Relaxed crystal structures

NbMo2O8 (C2/m), relaxed in r2SCAN+rVV10:
{"group": "C2/m", "cell": {"a": 9.994, "b": 5.704, "c": 5.867, "beta": 90.62}, "sites": [["Nb", "2a", 0, 0, 0], ["Mo", "4i", 0.3333, 0, 0.7002], ["O", "4i", 0.1708, 0, 0.8306], ["O", "4i", 0.3203, 0, 0.41], ["O", "8j", 0.0749, 0.2462, 0.2029]]}

LaMnC (P42/nnm), relaxed in r2SCAN+rVV10:
{"group": "P4_2/nnm", "origin": 2, "cell": {"a": 5.53, "c": 7.457}, "sites": [["La", "4c", 0.25, 0.25, 0.25], ["Mn", "4g", 0.75, 0.25, 0.0177], ["C", "4e", 0, 0, 0.5]]}
